Relaxed crystal structures

Zr7NbPd16Ga8 (Fm-3m), relaxed in r2SCAN:
{"group": "Fm-3m", "cell": {"a": 12.8}, "sites": [["Zr", "4a", 0, 0, 0], ["Zr", "24d", 0, 0.25, 0.25], ["Nb", "4b", 0.5, 0.5, 0.5], ["Pd", "32f", 0.1248, 0.1248, 0.1248], ["Pd", "32f", 0.3786, 0.3786, 0.3786], ["Ga", "8c", 0.25, 0.25, 0.25], ["Ga", "24e", 0.2501, 0, 0]]}

Zr7Pd16TlGa8 (Fm-3m), relaxed in r2SCAN:
{"group": "Fm-3m", "cell": {"a": 12.842}, "sites": [["Zr", "4a", 0, 0, 0], ["Zr", "24d", 0, 0.25, 0.25], ["Pd", "32f", 0.1262, 0.1262, 0.1262], ["Pd", "32f", 0.373, 0.373, 0.373], ["Tl", "4b", 0.5, 0.5, 0.5], ["Ga", "8c", 0.25, 0.25, 0.25], ["Ga", "24e", 0.2437, 0, 0]]}

Zr7OsPd16Ga8 (Fm-3m), relaxed in r2SCAN:
{"group": "Fm-3m", "cell": {"a": 12.762}, "sites": [["Zr", "4a", 0, 0, 0], ["Zr", "24d", 0, 0.25, 0.25], ["Os", "4b", 0.5, 0.5, 0.5], ["Pd", "32f", 0.1237, 0.1237, 0.1237], ["Pd", "32f", 0.3773, 0.3773, 0.3773], ["Ga", "8c", 0.25, 0.25, 0.25], ["Ga", "24e", 0.2552, 0, 0]]}

Zr7RhPd16Ga8 (Fm-3m), no spin, relaxed in r2SCAN:
{"group": "Fm-3m", "cell": {"a": 12.761}, "sites": [["Zr", "4a", 0, 0, 0], ["Zr", "24d", 0, 0.25, 0.25], ["Rh", "4b", 0.5, 0.5, 0.5], ["Pd", "32f", 0.1239, 0.1239, 0.1239], ["Pd", "32f", 0.3757, 0.3757, 0.3757], ["Ga", "8c", 0.25, 0.25, 0.25], ["Ga", "24e", 0.2551, 0, 0]]}

Zr7VPd16Ga8 (Fm-3m), no spin, relaxed in r2SCAN:
{"group": "Fm-3m", "cell": {"a": 12.76}, "sites": [["Zr", "4a", 0, 0, 0], ["Zr", "24d", 0, 0.25, 0.25], ["V", "4b", 0.5, 0.5, 0.5], ["Pd", "32f", 0.1252, 0.1252, 0.1252], ["Pd", "32f", 0.3826, 0.3826, 0.3826], ["Ga", "8c", 0.25, 0.25, 0.25], ["Ga", "24e", 0.2494, 0, 0]]}

Zr7Pd16TlGa8 (Fm-3m), relaxed in PBEsol:
{"group": "Fm-3m", "cell": {"a": 12.752}, "sites": [["Zr", "4a", 0, 0, 0], ["Zr", "24d", 0, 0.25, 0.25], ["Pd", "32f", 0.1261, 0.1261, 0.1261], ["Pd", "32f", 0.3731, 0.3731, 0.3731], ["Tl", "4b", 0.5, 0.5, 0.5], ["Ga", "8c", 0.25, 0.25, 0.25], ["Ga", "24e", 0.2441, 0, 0]]}

Zr7Pd16Ga8Po (Fm-3m), relaxed in PBEsol:
{"group": "Fm-3m", "cell": {"a": 12.81}, "sites": [["Zr", "4a", 0, 0, 0], ["Zr", "24d", 0, 0.25, 0.25], ["Pd", "32f", 0.1252, 0.1252, 0.1252], ["Pd", "32f", 0.3684, 0.3684, 0.3684], ["Ga", "8c", 0.25, 0.25, 0.25], ["Ga", "24e", 0.2441, 0, 0], ["Po", "4b", 0.5, 0.5, 0.5]]}

Zr7Pd16Ga8Sn (Fm-3m), relaxed in PBEsol:
{"group": "Fm-3m", "cell": {"a": 12.739}, "sites": [["Zr", "4a", 0, 0, 0], ["Zr", "24d", 0, 0.25, 0.25], ["Pd", "32f", 0.1263, 0.1263, 0.1263], ["Pd", "32f", 0.3761, 0.3761, 0.3761], ["Ga", "8c", 0.25, 0.25, 0.25], ["Ga", "24e", 0.2425, 0, 0], ["Sn", "4b", 0.5, 0.5, 0.5]]}

Zr7Pd16Ga8Sb (Fm-3m), relaxed in PBEsol:
{"group": "Fm-3m", "cell": {"a": 12.769}, "sites": [["Zr", "4a", 0, 0, 0], ["Zr", "24d", 0, 0.25, 0.25], ["Pd", "32f", 0.1253, 0.1253, 0.1253], ["Pd", "32f", 0.3716, 0.3716, 0.3716], ["Ga", "8c", 0.25, 0.25, 0.25], ["Ga", "24e", 0.2449, 0, 0], ["Sb", "4b", 0.5, 0.5, 0.5]]}

Zr7Pd16InGa8 (Fm-3m), relaxed in PBEsol:
{"group": "Fm-3m", "cell": {"a": 12.73}, "sites": [["Zr", "4a", 0, 0, 0], ["Zr", "24d", 0, 0.25, 0.25], ["Pd", "32f", 0.1262, 0.1262, 0.1262], ["Pd", "32f", 0.3751, 0.3751, 0.3751], ["In", "4b", 0.5, 0.5, 0.5], ["Ga", "8c", 0.25, 0.25, 0.25], ["Ga", "24e", 0.245, 0, 0]]}

Zr7TiPd16Ga8 (Fm-3m), relaxed in r2SCAN:
{"group": "Fm-3m", "cell": {"a": 12.777}, "sites": [["Zr", "4a", 0, 0, 0], ["Zr", "24d", 0, 0.25, 0.25], ["Ti", "4b", 0.5, 0.5, 0.5], ["Pd", "32f", 0.1252, 0.1252, 0.1252], ["Pd", "32f", 0.3806, 0.3806, 0.3806], ["Ga", "8c", 0.25, 0.25, 0.25], ["Ga", "24e", 0.2498, 0, 0]]}

Zr7Pd16Ga8Pb (Fm-3m), relaxed in r2SCAN:
{"group": "Fm-3m", "cell": {"a": 12.883}, "sites": [["Zr", "4a", 0, 0, 0], ["Zr", "24d", 0, 0.25, 0.25], ["Pd", "32f", 0.1252, 0.1252, 0.1252], ["Pd", "32f", 0.3691, 0.3691, 0.3691], ["Ga", "8c", 0.25, 0.25, 0.25], ["Ga", "24e", 0.2445, 0, 0], ["Pb", "4b", 0.5, 0.5, 0.5]]}

Zr7TaPd16Ga8 (Fm-3m), relaxed in r2SCAN:
{"group": "Fm-3m", "cell": {"a": 12.799}, "sites": [["Zr", "4a", 0, 0, 0], ["Zr", "24d", 0, 0.25, 0.25], ["Ta", "4b", 0.5, 0.5, 0.5], ["Pd", "32f", 0.125, 0.125, 0.125], ["Pd", "32f", 0.3798, 0.3798, 0.3798], ["Ga", "8c", 0.25, 0.25, 0.25], ["Ga", "24e", 0.2492, 0, 0]]}

Zr7Pd16Ga8Bi (Fm-3m), relaxed in r2SCAN:
{"group": "Fm-3m", "cell": {"a": 12.895}, "sites": [["Zr", "4a", 0, 0, 0], ["Zr", "24d", 0, 0.25, 0.25], ["Pd", "32f", 0.1249, 0.1249, 0.1249], ["Pd", "32f", 0.368, 0.368, 0.368], ["Ga", "8c", 0.25, 0.25, 0.25], ["Ga", "24e", 0.2449, 0, 0], ["Bi", "4b", 0.5, 0.5, 0.5]]}

Zr7RuPd16Ga8 (Fm-3m), relaxed in r2SCAN:
{"group": "Fm-3m", "cell": {"a": 12.764}, "sites": [["Zr", "4a", 0, 0, 0], ["Zr", "24d", 0, 0.25, 0.25], ["Ru", "4b", 0.5, 0.5, 0.5], ["Pd", "32f", 0.1239, 0.1239, 0.1239], ["Pd", "32f", 0.3765, 0.3765, 0.3765], ["Ga", "8c", 0.25, 0.25, 0.25], ["Ga", "24e", 0.2544, 0, 0]]}
